Relaxed point defects in Zn2SnGeN4 (Pmn21)

Each is one defect in a periodic cell, named by the atoms that it adds and removes. Nearby atoms may have rearranged, and its site needn't be the most stable one. Unless it was free, the lattice is the bulk crystal's, which may come from another functional.

N in place of one Ge atom (Ge7N33Sn8Zn16, charge -3), loosely relaxed in r2SCAN:
64
Lattice="6.487 5.7021 -5.3347 6.487 -5.7021 -5.3347 -6.487 5.7021 -5.3347" pbc="T T T"
N 6.445 3.866 -14.084
N 4.692 6.645 -13.946
Zn 4.815 4.77 -13.28
N 3.209 1.843 -11.462
N 9.678 1.922 -11.392
N 3.243 7.55 -11.424
N 6.431 2.021 -11.223
N 4.909 4.685 -11.241
N 1.605 4.958 -10.959
Zn 1.567 0.931 -10.669
Zn 4.834 0.922 -10.656
Zn 8.095 0.969 -10.655
Zn 11.282 0.956 -10.659
Zn 4.878 6.634 -10.655
Sn 3.196 3.712 -10.622
Ge 6.453 3.806 -10.612
Ge -0.033 9.595 -10.627
Zn 1.597 6.845 -10.521
N 6.428 3.811 -8.738
N 9.713 -2.076 -8.598
N 3.224 -2.026 -8.57
N 1.701 0.942 -8.627
N 8.147 0.948 -8.592
N 4.73 0.971 -8.637
N 3.216 3.622 -8.554
N -0.053 3.924 -8.634
N -1.742 6.679 -8.613
N 4.708 6.679 -8.62
N 1.695 6.741 -8.522
Zn 8.035 -1.026 -8.334
Sn -0.047 2.011 -8.165
Zn 4.892 -0.998 -8.077
Ge 3.205 1.829 -7.974
Ge 9.681 1.863 -7.97
Zn -1.689 4.713 -8.023
Zn 1.56 4.763 -8.029
Zn 4.815 4.773 -7.978
Sn -0.048 7.66 -7.954
Zn 1.593 -0.942 -7.922
Sn 6.439 1.909 -7.927
Ge 3.233 7.604 -7.91
N 7.134 -1.163 -6.452
N 5.975 -0.584 -6.44
N 3.278 1.754 -6.097
N -0.019 1.961 -6.04
N -1.571 4.73 -5.957
N 6.433 -3.894 -5.901
N 1.44 -1.019 -5.918
N 6.473 2.131 -5.873
N -4.965 4.704 -5.939
N 1.535 4.708 -5.922
N 4.899 4.702 -5.942
Ge -0.036 3.738 -5.469
Sn 3.231 3.675 -5.352
Sn 3.404 -1.766 -5.338
Zn 4.955 0.776 -5.299
Zn 1.56 0.898 -5.347
Sn -3.254 3.753 -5.313
N -0.068 3.699 -3.626
N 1.691 0.958 -3.308
N 3.149 -2.084 -3.221
Zn 1.588 -0.959 -2.658
Ge 3.199 1.839 -2.666
Sn -0.033 1.926 -2.55

N in place of one Ge atom (Ge7N33Sn8Zn16, charge -2, atomic moments summing to 0.7 μB), loosely relaxed in r2SCAN:
64
Lattice="6.487 5.7021 -5.3347 6.487 -5.7021 -5.3347 -6.487 5.7021 -5.3347" pbc="T T T"
N 6.45 3.864 -14.095
N 4.696 6.64 -13.957
Zn 4.819 4.763 -13.292
N 3.215 1.852 -11.465
N 9.688 1.892 -11.403
N 3.244 7.54 -11.427
N 4.914 4.692 -11.254
N 6.444 2.023 -11.227
N 1.493 4.915 -10.862
Zn 1.583 0.924 -10.676
Zn 4.836 0.928 -10.663
Zn 11.299 0.928 -10.669
Zn 8.093 0.952 -10.651
Zn 4.89 6.636 -10.658
Sn 3.182 3.727 -10.634
Ge 6.459 3.809 -10.622
Ge -0.023 9.591 -10.638
Zn 1.601 6.837 -10.528
N 6.441 3.825 -8.753
N 9.702 -2.064 -8.594
N 3.231 -2.027 -8.57
N 1.715 0.942 -8.633
N 8.152 0.943 -8.587
N 4.741 0.977 -8.644
N 3.217 3.628 -8.565
N -0.059 3.928 -8.576
N -1.743 6.688 -8.621
N 4.725 6.683 -8.624
N 1.702 6.74 -8.529
Zn 8.024 -1.023 -8.288
Sn -0.038 1.971 -8.175
Zn 4.887 -0.982 -8.096
Ge 3.216 1.836 -7.98
Ge 9.69 1.85 -7.97
Zn -1.713 4.741 -8.019
Zn 1.587 4.774 -8.023
Zn 4.819 4.775 -7.991
Sn -0.04 7.664 -7.955
Zn 1.6 -0.946 -7.942
Sn 6.447 1.929 -7.948
Ge 3.243 7.598 -7.927
N 7.045 -1.175 -6.408
N 5.871 -0.614 -6.379
N 3.284 1.752 -6.101
N -0.013 1.975 -6.056
N -1.562 4.727 -5.967
N 4.906 4.689 -5.955
N 6.443 -3.882 -5.874
N 1.468 -1.013 -5.928
N 6.491 2.127 -5.893
N -4.955 4.702 -5.948
N 1.533 4.705 -5.936
Ge -0.03 3.742 -5.453
Sn 3.233 3.68 -5.35
Sn 3.372 -1.842 -5.33
Zn 1.564 0.909 -5.347
Zn 4.974 0.858 -5.299
Sn -3.25 3.748 -5.317
N -0.066 3.711 -3.61
N 1.687 0.969 -3.309
N 3.156 -2.087 -3.23
Zn 1.589 -0.943 -2.662
Ge 3.197 1.85 -2.667
Sn -0.03 1.935 -2.532

N in place of one Sn atom (Ge8N33Sn7Zn16, charge +1), loosely relaxed in r2SCAN:
64
Lattice="6.487 5.7021 -5.3347 6.487 -5.7021 -5.3347 -6.487 5.7021 -5.3347" pbc="T T T"
N 6.467 3.838 -14.127
N 4.629 6.589 -14.03
Zn 4.869 4.827 -13.344
N 9.711 1.874 -11.488
N 3.231 7.577 -11.467
N 3.186 1.78 -11.442
N 4.97 4.691 -11.304
N 6.461 2.04 -11.249
N 1.509 4.668 -11.247
Zn 4.845 0.935 -10.655
Sn 3.257 3.698 -10.707
Zn 4.655 6.514 -10.684
Zn 1.589 6.631 -10.693
Ge -0.004 9.534 -10.663
Zn 11.327 0.938 -10.606
Zn 1.506 0.967 -10.605
Zn 8.11 0.984 -10.629
Ge 0.043 3.681 -10.631
Ge 6.495 3.823 -10.649
N 6.489 3.842 -8.782
N 1.691 6.693 -8.65
N 4.733 6.715 -8.692
N 3.199 -1.972 -8.585
N 4.662 0.954 -8.606
N 8.115 0.955 -8.596
N 0.149 3.46 -8.586
N 3.286 3.698 -8.628
N -1.714 6.584 -8.603
N 9.724 -2.115 -8.536
N 1.429 1.397 -8.482
Zn 4.884 -0.975 -7.995
Zn 8.101 -0.971 -8.014
Zn 1.516 -0.9 -7.974
Ge 9.745 1.807 -8.035
Sn 6.433 1.939 -7.991
Zn -1.609 4.622 -7.994
Zn 1.777 4.835 -7.975
Zn 4.891 4.796 -8.003
Sn -0.036 7.643 -7.988
Ge 3.209 7.623 -8.006
Ge 3.249 1.975 -7.926
N 0.574 2.34 -7.891
N 0.347 2.239 -6.574
N 3.288 1.893 -6.078
N 6.444 -3.718 -5.998
N 1.526 -0.972 -5.971
N -1.525 4.727 -5.988
N 4.979 4.724 -5.992
N 1.601 4.78 -5.975
N 5.034 -1.03 -5.873
N 6.481 2.046 -5.925
N -4.963 4.762 -5.921
Ge 0.045 3.909 -5.469
Zn 1.631 0.95 -5.444
Sn 3.25 -1.956 -5.322
Zn 4.9 0.918 -5.308
Sn -3.248 3.769 -5.331
Sn 3.293 3.801 -5.252
N -0.001 3.783 -3.592
N 1.686 0.941 -3.382
N 3.237 -2.069 -3.26
Zn 1.632 -0.96 -2.659
Ge 3.22 1.792 -2.664
Sn -0.009 1.917 -2.718

N in place of one Sn atom (Ge8N33Sn7Zn16, charge -1), loosely relaxed in r2SCAN:
64
Lattice="6.487 5.7021 -5.3347 6.487 -5.7021 -5.3347 -6.487 5.7021 -5.3347" pbc="T T T"
N 6.491 3.822 -14.133
N 4.577 6.558 -14.045
Zn 4.9 4.813 -13.346
N 3.231 1.846 -11.493
N 9.746 1.851 -11.496
N 3.253 7.579 -11.457
N 6.489 2.046 -11.269
N 4.974 4.725 -11.303
N 1.476 4.664 -11.204
Zn 4.909 6.671 -10.83
Sn 3.254 3.735 -10.68
Ge 6.49 3.826 -10.667
Zn 1.623 6.626 -10.679
Ge 0.004 9.533 -10.668
Zn 1.609 0.929 -10.593
Zn 11.37 0.929 -10.6
Zn 4.847 0.987 -10.621
Zn 8.133 0.99 -10.619
Ge 0.003 3.678 -10.529
N 6.49 -1.889 -8.861
N 6.489 3.85 -8.801
N 1.878 0.887 -8.691
N 4.797 6.686 -8.726
N 3.248 -2.062 -8.581
N 9.729 -2.068 -8.575
N 4.817 0.97 -8.584
N 8.148 0.972 -8.582
N 3.259 3.646 -8.613
N -1.713 6.637 -8.632
N 1.718 6.64 -8.635
N 0.007 3.609 -8.446
Zn 4.878 -0.955 -7.986
Zn 8.102 -0.955 -7.984
Zn 1.592 -0.881 -8.016
Ge 3.227 1.836 -8.016
Ge 9.745 1.83 -8.019
Sn 6.484 1.966 -7.968
Zn 4.867 4.766 -8.037
Sn 0.002 7.636 -8.003
Ge 3.258 7.557 -8.026
Zn -1.699 4.739 -7.947
Zn 1.704 4.743 -7.948
N -0.001 2.371 -7.825
N 0.002 2.32 -6.452
N 3.241 1.882 -6.119
N 1.519 -0.977 -5.969
N -4.972 4.717 -6.002
N 4.981 4.716 -6.006
N 6.489 -3.722 -5.94
N 5.018 -1.036 -5.87
N 6.49 2.036 -5.9
N -1.569 4.793 -5.938
N 1.581 4.797 -5.937
Zn 1.587 0.97 -5.493
Ge 0.007 3.951 -5.406
Sn 3.24 -1.964 -5.346
Zn 4.869 0.926 -5.341
Sn -3.267 3.78 -5.308
Sn 3.278 3.784 -5.301
N 1.693 0.98 -3.391
N 3.234 -2.059 -3.279
Zn 1.624 -0.939 -2.701
Ge 3.233 1.849 -2.689
Sn 0.003 1.936 -2.67

N in place of one Sn atom (Ge8N33Sn7Zn16, charge -3), loosely relaxed in r2SCAN:
64
Lattice="6.487 5.7021 -5.3347 6.487 -5.7021 -5.3347 -6.487 5.7021 -5.3347" pbc="T T T"
N 6.415 3.885 -14.092
Zn 4.902 5.116 -13.334
Ge 3.302 7.325 -13.338
N 3.277 1.877 -11.481
N 9.707 1.814 -11.418
N 3.168 7.562 -11.43
N 6.463 2.062 -11.255
N 1.49 4.738 -11.264
N 4.944 4.749 -11.302
Zn 11.478 1.043 -10.758
Zn 1.579 0.981 -10.691
Sn 3.226 3.763 -10.686
Zn 4.795 6.666 -10.678
Zn 4.845 0.931 -10.631
Zn 8.057 0.919 -10.644
Ge 6.458 3.848 -10.649
Zn 1.572 6.647 -10.62
Ge -0.04 9.557 -10.626
N -0.079 3.621 -8.877
N 2.001 0.771 -8.821
N -0.801 1.375 -8.824
N 6.46 3.879 -8.775
N 6.436 -1.707 -8.717
N 3.201 -2.121 -8.567
N 9.721 -2.04 -8.597
N 4.818 1.017 -8.609
N 8.113 0.973 -8.622
N 3.202 3.649 -8.613
N -1.701 6.626 -8.62
N 1.639 6.62 -8.575
N 4.681 6.6 -8.581
N -0.165 2.293 -8.263
Ge 3.205 1.826 -8.058
Zn 1.586 -0.893 -8
Zn 4.774 -0.906 -7.992
Zn 8.092 -0.931 -7.98
Sn 6.482 1.976 -7.963
Zn 1.507 4.626 -8.027
Zn -1.648 4.654 -7.999
Zn 4.803 4.737 -7.968
Ge 3.202 7.507 -7.965
Ge -3.231 7.559 -8.009
Sn -0.042 7.676 -7.985
N 6.553 -3.653 -6.215
N 3.237 1.87 -6.161
N 1.514 -1.011 -5.956
N 4.898 -0.995 -5.956
N -5.014 4.706 -5.979
N -1.563 4.701 -5.964
N 1.466 4.699 -5.987
N 6.441 2.066 -5.883
N 4.921 4.762 -5.909
Ge 6.444 -1.963 -5.456
Zn 1.609 0.935 -5.447
Sn 3.211 -1.993 -5.279
Zn 4.829 0.926 -5.332
Sn -3.301 3.758 -5.297
Ge -0.043 3.821 -5.258
Sn 3.196 3.755 -5.324
N -0.023 1.983 -5.247
N 1.82 0.886 -3.304
N 3.245 -2.178 -3.224
Sn 0.011 1.936 -3.008
Zn 1.662 -0.991 -2.66

N in place of one Sn atom (Ge8N33Sn7Zn16, charge +2, atomic moments summing to 0.7 μB), loosely relaxed in r2SCAN:
64
Lattice="6.487 5.7021 -5.3347 6.487 -5.7021 -5.3347 -6.487 5.7021 -5.3347" pbc="T T T"
N 6.471 3.848 -14.122
N 4.512 6.523 -14.073
Zn 4.861 4.761 -13.322
N 9.719 1.868 -11.466
N 3.25 7.58 -11.455
N 3.196 1.791 -11.448
N 4.973 4.702 -11.302
N 6.464 2.046 -11.248
N 1.516 4.671 -11.249
Zn 4.85 0.937 -10.661
Zn 11.355 0.954 -10.66
Sn 3.259 3.699 -10.698
Zn 1.587 6.628 -10.681
Ge 0.002 9.535 -10.658
Zn 1.526 0.966 -10.612
Zn 8.096 0.979 -10.649
Ge 0.05 3.688 -10.632
Ge 6.499 3.826 -10.646
Zn 4.654 6.508 -10.644
N 6.496 3.844 -8.778
N 4.739 6.708 -8.668
N 3.203 -1.98 -8.571
N 4.676 0.949 -8.612
N 8.132 0.942 -8.605
N 0.137 3.452 -8.599
N 3.287 3.694 -8.621
N -1.707 6.604 -8.611
N 1.7 6.695 -8.644
N 9.725 -2.086 -8.55
N 1.426 1.388 -8.495
Zn 4.888 -0.977 -7.993
Zn 8.075 -0.989 -8.005
Zn 1.527 -0.899 -7.971
Sn 6.431 1.941 -7.996
Ge 9.658 1.869 -7.992
Zn -1.611 4.658 -7.992
Zn 1.771 4.832 -7.981
Zn 4.893 4.789 -7.989
Sn -0.025 7.647 -7.985
Ge 3.216 7.617 -7.992
Ge 3.254 1.964 -7.936
N 0.568 2.332 -7.905
N 0.337 2.231 -6.589
N 3.288 1.876 -6.09
N 6.454 -3.719 -5.993
N 1.526 -0.968 -5.969
N -1.526 4.729 -5.991
N 4.971 4.73 -5.966
N 1.595 4.774 -5.982
N 5.04 -1.029 -5.872
N 6.492 2.05 -5.932
N -4.958 4.76 -5.919
Ge 0.04 3.906 -5.472
Zn 1.63 0.949 -5.443
Sn 3.251 -1.942 -5.336
Zn 4.911 0.92 -5.314
Sn -3.242 3.782 -5.312
Sn 3.278 3.775 -5.275
N -0.005 3.778 -3.595
N 1.704 0.954 -3.382
N 3.252 -2.059 -3.266
Zn 1.634 -0.943 -2.652
Ge 3.231 1.808 -2.666
Sn 0.002 1.916 -2.72

N in place of one Sn atom (Ge8N33Sn7Zn16, charge -2, atomic moments summing to 0.7 μB), loosely relaxed in r2SCAN:
64
Lattice="6.487 5.7021 -5.3347 6.487 -5.7021 -5.3347 -6.487 5.7021 -5.3347" pbc="T T T"
N 6.49 3.842 -14.127
Zn 4.969 4.935 -13.376
Ge 3.299 7.665 -13.336
N 3.282 1.878 -11.47
N 3.231 7.57 -11.469
N 9.708 1.832 -11.437
N 6.492 2.05 -11.251
N 4.947 4.734 -11.335
N 1.475 4.694 -11.215
Zn 11.438 0.985 -10.753
Zn 8.097 0.906 -10.665
Zn 1.585 0.975 -10.676
Sn 3.237 3.753 -10.658
Ge 6.471 3.845 -10.669
Zn 4.853 6.649 -10.705
Ge -0.002 9.529 -10.662
Zn 4.862 0.941 -10.638
Zn 1.61 6.628 -10.644
N 1.896 0.85 -8.768
N -0.223 3.45 -8.823
N 6.47 3.853 -8.794
N 6.493 -1.67 -8.697
N -1.515 1.334 -8.718
N 3.227 -2.133 -8.578
N 9.79 -1.988 -8.594
N 4.839 1.003 -8.613
N 8.304 0.989 -8.626
N 3.2 3.638 -8.596
N 1.663 6.571 -8.596
N 4.693 6.586 -8.605
N -1.676 6.664 -8.632
N -0.482 2.211 -8.182
Zn 1.618 -0.881 -8.022
Zn 4.81 -0.919 -7.981
Ge 3.21 1.817 -8.049
Sn 6.544 1.943 -8.003
Zn 1.472 4.542 -8.021
Zn -1.652 4.733 -7.995
Zn 4.818 4.72 -7.981
Ge 3.216 7.484 -7.978
Ge -3.199 7.594 -7.994
Sn 0.011 7.652 -7.985
Zn 8.148 -0.919 -7.936
N 6.512 -3.711 -6.177
N 3.264 1.852 -6.153
N 1.505 -0.982 -5.981
N -4.982 4.709 -5.982
N -1.54 4.72 -5.961
N 1.483 4.691 -5.986
N 4.932 -1 -5.944
N 6.499 2.04 -5.928
N 4.948 4.721 -5.932
Ge 6.425 -2.031 -5.412
Zn 1.62 0.956 -5.424
Sn 3.205 -1.953 -5.344
Zn 4.877 0.931 -5.348
Sn 3.217 3.74 -5.342
Sn -3.267 3.772 -5.299
N -0.012 2.006 -5.215
Ge -0.027 3.835 -5.242
N 3.189 -1.981 -3.272
N 1.83 0.97 -3.305
Sn 0.004 1.959 -2.988
Zn 1.6 -0.89 -2.662

Zn in place of one N atom (Ge8N31Sn8Zn17, charge +3), loosely relaxed in r2SCAN:
64
Lattice="6.487 5.7021 -5.3347 6.487 -5.7021 -5.3347 -6.487 5.7021 -5.3347" pbc="T T T"
N 6.504 3.848 -14.112
N 4.755 6.673 -13.944
Zn 4.875 4.769 -13.363
Ge 3.268 7.579 -13.267
N 3.251 1.772 -11.496
N 9.748 1.875 -11.398
N 3.252 7.559 -11.397
N 5.02 4.741 -11.332
N 6.478 2.043 -11.244
N 1.558 4.687 -11.191
Sn 3.367 3.666 -10.799
Zn 1.611 0.939 -10.653
Zn 1.609 6.656 -10.721
Zn 4.87 0.928 -10.63
Zn 11.37 0.936 -10.637
Ge 6.513 3.863 -10.635
Zn 4.849 6.618 -10.634
Ge 0.011 9.536 -10.64
Zn 8.14 1.396 -10.381
Zn 1.699 4.634 -8.869
N 6.49 -1.881 -8.756
N -0.06 3.805 -8.82
N 6.499 3.83 -8.771
N 3.331 3.605 -8.698
N 3.224 -2.081 -8.58
N 9.718 -2.062 -8.585
N 1.715 0.965 -8.623
N 4.761 0.952 -8.609
N -1.727 6.656 -8.64
N 4.747 6.659 -8.61
N 8.194 0.976 -8.508
N 1.685 6.573 -8.382
Zn 4.833 -0.953 -8.001
Zn 8.116 -0.956 -7.966
Zn 1.634 -0.945 -7.975
Sn -0.005 1.912 -8.002
Ge 3.236 1.855 -8.008
Zn 4.869 4.742 -8.003
Zn -1.641 4.752 -7.995
Sn -0.064 7.676 -7.991
Sn 6.438 1.953 -7.937
Ge 3.265 7.572 -7.94
Zn 1.488 5.346 -6.639
N 3.238 1.882 -6.13
N 1.548 -0.979 -5.95
N 4.969 -0.955 -5.983
N -4.971 4.735 -5.954
N -1.518 4.727 -5.953
N 4.978 4.735 -5.963
N 6.484 -3.692 -5.946
N 0.006 2.023 -5.925
N 6.49 2.043 -5.873
Ge 6.438 -1.928 -5.382
Sn 3.277 -1.881 -5.289
Zn 1.632 0.936 -5.342
Zn 4.869 0.95 -5.323
Ge -0.125 3.729 -5.25
Sn -3.278 3.763 -5.306
Sn 3.282 3.756 -5.313
N 1.71 0.937 -3.32
N 3.243 -2.057 -3.227
Ge 3.22 1.819 -2.69
Sn 0.007 1.879 -2.665
Zn 1.628 -0.962 -2.648

Zn in place of one N atom (Ge8N31Sn8Zn17, charge -1), relaxed in r2SCAN:
64
Lattice="6.487 5.7021 -5.3347 6.487 -5.7021 -5.3347 -6.487 5.7021 -5.3347" pbc="T T T"
N 6.487 3.856 -14.111
N 4.722 6.642 -14.114
Zn 4.844 4.778 -13.366
Ge 3.296 7.569 -13.346
N 3.223 1.864 -11.454
N 9.751 1.864 -11.455
N 3.316 7.567 -11.456
N 4.907 4.605 -11.331
N 1.549 4.768 -11.297
N 6.487 2.062 -11.245
Zn 1.564 0.939 -10.802
Zn 11.409 0.939 -10.802
Ge 6.487 3.839 -10.663
Zn 1.616 6.672 -10.662
Zn 4.842 1.042 -10.624
Zn 8.131 1.041 -10.625
Sn 3.184 3.713 -10.634
Ge 0 9.517 -10.643
Zn 4.611 6.369 -10.521
N 0 3.817 -8.912
N 1.764 0.941 -8.779
N 6.487 3.86 -8.793
N 6.487 -1.643 -8.699
N 3.251 -2.053 -8.614
N 9.723 -2.053 -8.613
N 4.752 1.026 -8.599
N 8.222 1.026 -8.6
N 3.209 3.661 -8.568
N -1.687 6.696 -8.634
N 1.687 6.697 -8.635
N 4.665 6.624 -8.546
Sn -0.001 1.884 -8.111
Zn 1.643 -0.924 -8.031
Zn 4.811 -0.899 -7.976
Zn 8.162 -0.899 -7.976
Ge 3.191 1.867 -8.011
Sn 6.487 1.954 -7.992
Zn 4.85 4.725 -7.971
Zn -1.564 4.757 -8.012
Zn 1.565 4.758 -8.012
Ge -3.199 7.584 -7.972
Ge 3.2 7.584 -7.973
Sn 0 7.666 -7.976
N 6.487 -3.627 -6.138
N 3.17 1.864 -6.121
N 1.579 -1.097 -5.995
N 4.937 -0.934 -5.962
N -4.966 4.68 -5.959
N 4.965 4.679 -5.96
N -1.573 4.901 -5.971
N 1.573 4.9 -5.971
N 6.486 2.037 -5.926
Zn -0.002 1.881 -5.715
Ge 6.487 -1.873 -5.439
Sn 3.301 -1.99 -5.299
Zn 4.869 0.97 -5.327
Sn -3.197 3.795 -5.34
Sn 3.196 3.794 -5.339
Ge 0 4.068 -5.289
Zn 1.872 0.668 -5.186
N 3.278 -2.041 -3.233
N 1.823 0.921 -3.211
Sn 0.001 1.982 -2.967
Zn 1.637 -0.977 -2.636

Zn in place of one N atom (Ge8N31Sn8Zn17, charge -3), loosely relaxed in r2SCAN:
64
Lattice="6.487 5.7021 -5.3347 6.487 -5.7021 -5.3347 -6.487 5.7021 -5.3347" pbc="T T T"
N 6.509 3.687 -14.048
N 4.794 6.666 -13.961
Zn 4.901 4.71 -13.373
Ge 3.286 7.581 -13.324
N 3.252 1.747 -11.493
N 3.241 7.564 -11.476
N 9.804 1.991 -11.446
N 1.536 4.668 -11.322
N 4.934 4.789 -11.332
N 6.408 2.223 -11.141
Sn 3.299 3.669 -10.81
Zn 1.604 6.633 -10.82
Zn 4.909 0.88 -10.655
Zn 11.351 0.922 -10.656
Zn 1.62 0.914 -10.634
Ge 6.456 3.975 -10.618
Zn 4.773 6.62 -10.612
Ge -0.013 9.476 -10.584
Zn 8.137 1.28 -10.543
N -0.006 3.815 -8.854
N 1.859 6.76 -8.851
N 6.434 -1.93 -8.724
N 3.337 3.586 -8.743
N 6.501 3.926 -8.746
N 9.754 -2.076 -8.581
N 1.722 0.951 -8.603
N 4.776 0.962 -8.626
N 8.213 1.005 -8.567
N -1.677 6.627 -8.625
N 4.77 6.64 -8.584
N 3.244 -2.021 -8.55
Zn 1.755 4.76 -8.492
Zn 8.104 -0.974 -8.092
Zn 1.585 -0.978 -7.969
Zn 4.86 -0.939 -7.99
Ge 3.254 1.857 -7.986
Sn 6.465 1.984 -8.022
Ge -3.195 7.536 -8.03
Ge 3.278 7.594 -7.985
Sn 0.016 1.958 -7.939
Zn -1.592 4.728 -7.936
Zn 4.834 4.732 -7.932
Sn 0.125 7.403 -7.836
Zn 1.269 5.114 -6.333
N 3.296 1.875 -6.122
N 4.993 -0.924 -5.973
N 6.483 2.041 -5.96
N 6.503 -3.711 -5.929
N 1.526 -0.909 -5.938
N -0.113 1.917 -5.868
N -5.015 4.704 -5.916
N -1.721 4.662 -5.911
N 5.04 4.71 -5.917
Ge 6.468 -1.92 -5.385
Sn 3.163 3.898 -5.396
Sn 3.269 -1.829 -5.319
Zn 1.636 1.029 -5.35
Zn 4.898 0.983 -5.308
Sn -3.355 3.711 -5.268
Ge -0.122 3.761 -5.301
N 3.255 -2.041 -3.264
N 1.76 0.941 -3.314
Sn 0.028 1.872 -2.655
Zn 1.654 -0.946 -2.607

Zn in place of one N atom (Ge8N31Sn8Zn17, charge +2, atomic moments summing to 0.7 μB), loosely relaxed in r2SCAN:
64
Lattice="6.487 5.7021 -5.3347 6.487 -5.7021 -5.3347 -6.487 5.7021 -5.3347" pbc="T T T"
N 6.516 3.826 -14.101
N 4.76 6.671 -13.947
Zn 4.884 4.761 -13.365
Ge 3.265 7.574 -13.275
N 3.244 1.78 -11.498
N 9.751 1.879 -11.381
N 3.239 7.537 -11.404
N 5.019 4.76 -11.325
N 6.457 2.065 -11.228
N 1.554 4.677 -11.2
Sn 3.368 3.672 -10.803
Zn 1.608 0.934 -10.66
Zn 1.601 6.633 -10.743
Zn 4.851 0.916 -10.634
Zn 11.384 0.927 -10.646
Ge 6.507 3.877 -10.629
Zn 4.863 6.646 -10.636
Ge 0.031 9.526 -10.632
Zn 8.121 1.385 -10.403
Zn 1.689 4.634 -8.859
N 6.488 -1.864 -8.79
N -0.07 3.797 -8.833
N 6.501 3.834 -8.766
N 3.332 3.607 -8.703
N 3.213 -2.097 -8.558
N 9.743 -2.066 -8.579
N 1.715 0.968 -8.623
N 4.761 0.951 -8.609
N -1.72 6.649 -8.636
N 4.745 6.658 -8.608
N 8.192 0.971 -8.521
N 1.69 6.549 -8.341
Zn 4.841 -0.964 -8.012
Zn 8.124 -0.972 -7.997
Zn 1.632 -0.945 -7.968
Sn -0.004 1.916 -7.985
Ge 3.24 1.858 -7.998
Zn -1.647 4.748 -7.977
Zn 4.872 4.746 -7.984
Sn -0.054 7.655 -7.972
Sn 6.439 1.95 -7.941
Ge 3.261 7.555 -7.92
Zn 1.502 5.255 -6.59
N 3.258 1.886 -6.124
N 6.488 -3.693 -5.972
N 4.968 -0.956 -5.989
N 5.047 4.733 -5.959
N 1.544 -0.963 -5.941
N 6.498 2.032 -5.875
N -0.005 2.06 -5.917
N -4.962 4.725 -5.944
N -1.632 4.721 -5.945
Ge 6.434 -1.938 -5.39
Sn 3.274 -1.876 -5.29
Zn 1.632 0.972 -5.348
Zn 4.866 0.955 -5.322
Sn -3.3 3.734 -5.285
Ge -0.111 3.839 -5.322
Sn 3.309 3.802 -5.333
N 1.714 0.942 -3.321
N 3.236 -2.06 -3.231
Ge 3.229 1.826 -2.694
Sn 0.005 1.907 -2.7
Zn 1.627 -0.954 -2.635

Zn in place of one N atom (Ge8N31Sn8Zn17, charge -2, atomic moments summing to 0.6 μB), loosely relaxed in r2SCAN:
64
Lattice="6.487 5.7021 -5.3347 6.487 -5.7021 -5.3347 -6.487 5.7021 -5.3347" pbc="T T T"
N 6.506 3.699 -14.058
N 4.789 6.66 -13.965
Zn 4.902 4.709 -13.366
Ge 3.282 7.577 -13.33
N 3.249 1.758 -11.484
N 3.245 7.556 -11.483
N 9.806 1.975 -11.448
N 1.538 4.672 -11.309
N 4.946 4.776 -11.324
N 6.419 2.188 -11.158
Sn 3.298 3.676 -10.798
Zn 1.604 6.639 -10.823
Zn 4.894 0.877 -10.658
Zn 11.361 0.913 -10.661
Zn 1.622 0.908 -10.634
Ge 6.466 3.951 -10.622
Zn 4.793 6.626 -10.623
Ge -0.007 9.479 -10.596
Zn 8.153 1.313 -10.544
N 1.85 6.785 -8.854
N -0.003 3.812 -8.841
N 6.501 3.909 -8.752
N 6.431 -1.927 -8.709
N 3.323 3.596 -8.729
N 9.755 -2.075 -8.564
N 1.717 0.955 -8.601
N 4.772 0.965 -8.626
N 8.207 0.997 -8.581
N -1.687 6.629 -8.626
N 4.776 6.645 -8.591
N 3.245 -2.02 -8.548
Zn 1.75 4.795 -8.518
Zn 8.103 -0.98 -8.074
Zn 1.588 -0.977 -7.974
Zn 4.855 -0.937 -7.985
Sn 0.007 1.948 -7.951
Ge 3.25 1.861 -7.986
Sn 6.461 1.981 -8.021
Ge -3.203 7.537 -8.021
Ge 3.282 7.596 -7.99
Zn -1.597 4.729 -7.934
Zn 4.837 4.734 -7.937
Sn 0.11 7.43 -7.869
Zn 1.278 5.109 -6.333
N 3.282 1.877 -6.122
N 4.997 -0.929 -5.964
N 6.481 2.036 -5.965
N 6.505 -3.711 -5.922
N 1.527 -0.92 -5.941
N -0.091 1.94 -5.881
N -5.01 4.703 -5.922
N -1.72 4.661 -5.909
N 5.038 4.705 -5.922
Ge 6.474 -1.921 -5.376
Sn 3.181 3.879 -5.372
Sn 3.273 -1.835 -5.321
Zn 1.633 1.018 -5.34
Zn 4.891 0.985 -5.311
Sn -3.357 3.704 -5.27
Ge -0.13 3.772 -5.28
N 3.254 -2.046 -3.267
N 1.752 0.943 -3.305
Zn 1.653 -0.951 -2.612
Sn 0.026 1.875 -2.646
